Relaxed structures: ScTe3

One point defect at a time was put into a sheet of ScTe3: Sc vacancy; Te vacancy (6-fold site). The perfect cell has 32 atoms. Its lattice was held, and the atoms relaxed.

A sheet of ScTe3, relaxed in r2SCAN:
32
Lattice="8.5166 0 0 0 8.5166 0 0 0 21.7565" pbc="T T F"
Te 0 1.065 6.517
Te 4.258 1.065 6.517
Te 2.129 3.194 6.517
Te 6.387 3.194 6.517
Te 0 5.323 6.517
Te 4.258 5.323 6.517
Te 2.129 7.452 6.517
Te 6.387 7.452 6.517
Sc 0 3.194 8.922
Sc 4.258 3.194 8.922
Sc 0 7.452 8.922
Sc 4.258 7.452 8.922
Te 2.129 1.065 9.816
Te 6.387 1.065 9.816
Te 2.129 5.323 9.816
Te 6.387 5.323 9.816
Te 0 3.194 11.94
Te 4.258 3.194 11.94
Te 0 7.452 11.94
Te 4.258 7.452 11.94
Sc 2.129 1.065 12.835
Sc 6.387 1.065 12.835
Sc 2.129 5.323 12.835
Sc 6.387 5.323 12.835
Te 0 1.065 15.239
Te 4.258 1.065 15.239
Te 2.129 3.194 15.239
Te 6.387 3.194 15.239
Te 0 5.323 15.239
Te 4.258 5.323 15.239
Te 2.129 7.452 15.239
Te 6.387 7.452 15.239

A sheet of ScTe3, relaxed in PBEsol:
32
Lattice="8.4307 0 0 0 8.4307 0 0 0 21.7565" pbc="T T F"
Te 0 1.054 6.605
Te 4.215 1.054 6.605
Te 2.108 3.162 6.605
Te 6.323 3.162 6.605
Te 0 5.269 6.605
Te 4.215 5.269 6.605
Te 2.108 7.377 6.605
Te 6.323 7.377 6.605
Sc 0 3.162 8.934
Sc 4.215 3.162 8.934
Sc 0 7.377 8.934
Sc 4.215 7.377 8.934
Te 2.108 1.054 9.839
Te 6.323 1.054 9.839
Te 2.108 5.269 9.839
Te 6.323 5.269 9.839
Te 0 3.162 11.917
Te 4.215 3.162 11.917
Te 0 7.377 11.917
Te 4.215 7.377 11.917
Sc 2.108 1.054 12.823
Sc 6.323 1.054 12.823
Sc 2.108 5.269 12.823
Sc 6.323 5.269 12.823
Te 0 1.054 15.151
Te 4.215 1.054 15.151
Te 2.108 3.162 15.151
Te 6.323 3.162 15.151
Te 0 5.269 15.151
Te 4.215 5.269 15.151
Te 2.108 7.377 15.151
Te 6.323 7.377 15.151

A neutral Sc vacancy in a sheet of ScTe3, 32-atom cell, relaxed in r2SCAN:
31
Lattice="8.5166 0 0 0 8.5166 0 0 0 21.7565" pbc="T T F"
Te 0 1.065 6.501
Te 4.258 1.065 6.501
Te 2.129 3.193 6.501
Te 6.387 3.188 6.532
Te 0.006 5.323 6.532
Te 4.252 5.323 6.532
Te 2.129 7.452 6.501
Te 6.387 7.458 6.532
Sc 0.034 3.159 8.947
Sc 4.224 3.159 8.947
Sc 0.034 7.486 8.947
Sc 4.224 7.486 8.947
Te 2.129 1.065 9.849
Te 6.387 1.065 9.821
Te 2.129 5.323 9.821
Te 6.387 5.323 9.791
Te 4.363 3.299 11.933
Te 8.412 3.299 11.933
Te 4.363 7.347 11.933
Te 8.412 7.347 11.933
Sc 6.387 1.065 12.802
Sc 2.129 5.323 12.802
Sc 6.387 5.323 12.881
Te 4.308 1.065 15.066
Te 8.467 1.065 15.066
Te 2.129 3.243 15.066
Te 2.129 7.403 15.066
Te 6.387 3.163 15.391
Te 0.031 5.323 15.391
Te 4.227 5.323 15.391
Te 6.387 7.483 15.391

A neutral Sc vacancy in a sheet of ScTe3, 32-atom cell, relaxed in PBEsol:
31
Lattice="8.4307 0 0 0 8.4307 0 0 0 21.7565" pbc="T T F"
Te 0.002 1.054 6.594
Te 4.213 1.054 6.594
Te 2.108 3.159 6.594
Te 2.108 7.379 6.594
Te 6.323 3.159 6.658
Te 0.002 5.269 6.658
Te 4.213 5.269 6.658
Te 6.323 7.379 6.658
Sc 0.046 3.115 8.949
Sc 4.169 3.115 8.949
Sc 0.046 7.423 8.949
Sc 4.169 7.423 8.949
Te 6.323 1.054 9.848
Te 2.108 5.269 9.848
Te 2.108 1.054 9.896
Te 6.323 5.269 9.905
Te 4.313 3.259 11.905
Te 8.333 3.259 11.905
Te 4.313 7.279 11.905
Te 8.333 7.279 11.905
Sc 6.323 1.054 12.789
Sc 2.108 5.269 12.789
Sc 6.323 5.269 12.905
Te 4.24 1.054 14.944
Te 8.406 1.054 14.944
Te 2.108 3.187 14.944
Te 2.108 7.352 14.944
Te 6.323 3.133 15.267
Te 0.028 5.269 15.267
Te 4.187 5.269 15.267
Te 6.323 7.405 15.267

A neutral Te vacancy (6-fold site) in a sheet of ScTe3, 32-atom cell, relaxed in r2SCAN:
31
Lattice="8.5166 0 0 0 8.5166 0 0 0 21.7565" pbc="T T F"
Te 0 1.065 6.543
Te 4.258 1.065 6.493
Te 2.129 3.194 6.521
Te 6.388 3.194 6.521
Te 0 5.323 6.531
Te 4.258 5.323 6.525
Te 2.129 7.452 6.521
Te 6.388 7.452 6.521
Sc 4.258 3.195 8.913
Sc 4.258 7.451 8.913
Sc 0 3.194 8.951
Sc 0 7.451 8.951
Te 2.153 1.065 9.811
Te 6.364 1.065 9.811
Te 2.098 5.323 9.839
Te 6.419 5.323 9.839
Te 4.258 3.218 11.922
Te 4.258 7.428 11.922
Te 0 3.138 11.989
Te 0 7.508 11.989
Sc 2.28 1.065 12.807
Sc 6.237 1.065 12.807
Sc 2.099 5.323 12.873
Sc 6.418 5.323 12.873
Te 4.258 1.065 15.246
Te 2.074 3.127 15.174
Te 6.443 3.127 15.174
Te 0 5.323 15.209
Te 2.074 7.519 15.174
Te 6.443 7.519 15.174
Te 4.258 5.323 15.301

A neutral Te vacancy (6-fold site) in a sheet of ScTe3, 32-atom cell, relaxed in PBEsol:
31
Lattice="8.4307 0 0 0 8.4307 0 0 0 21.7565" pbc="T T F"
Te 0 1.054 6.621
Te 4.215 1.054 6.584
Te 2.106 3.162 6.606
Te 6.324 3.162 6.606
Te 0 5.269 6.616
Te 4.215 5.269 6.603
Te 2.106 7.376 6.606
Te 6.324 7.376 6.606
Sc 4.215 3.167 8.921
Sc 4.215 7.371 8.921
Sc 0 3.158 8.95
Sc 0 7.381 8.95
Te 2.127 1.054 9.829
Te 6.304 1.054 9.829
Te 2.079 5.269 9.856
Te 6.352 5.269 9.856
Te 4.215 3.186 11.897
Te 4.215 7.352 11.897
Te 0 3.112 11.963
Te 0 7.426 11.963
Sc 2.245 1.054 12.794
Sc 6.186 1.054 12.794
Sc 2.104 5.269 12.858
Sc 6.327 5.269 12.858
Te 2.038 3.077 15.085
Te 6.393 3.077 15.085
Te 0 5.269 15.124
Te 2.038 7.462 15.085
Te 6.393 7.462 15.085
Te 4.215 1.054 15.183
Te 4.215 5.269 15.21
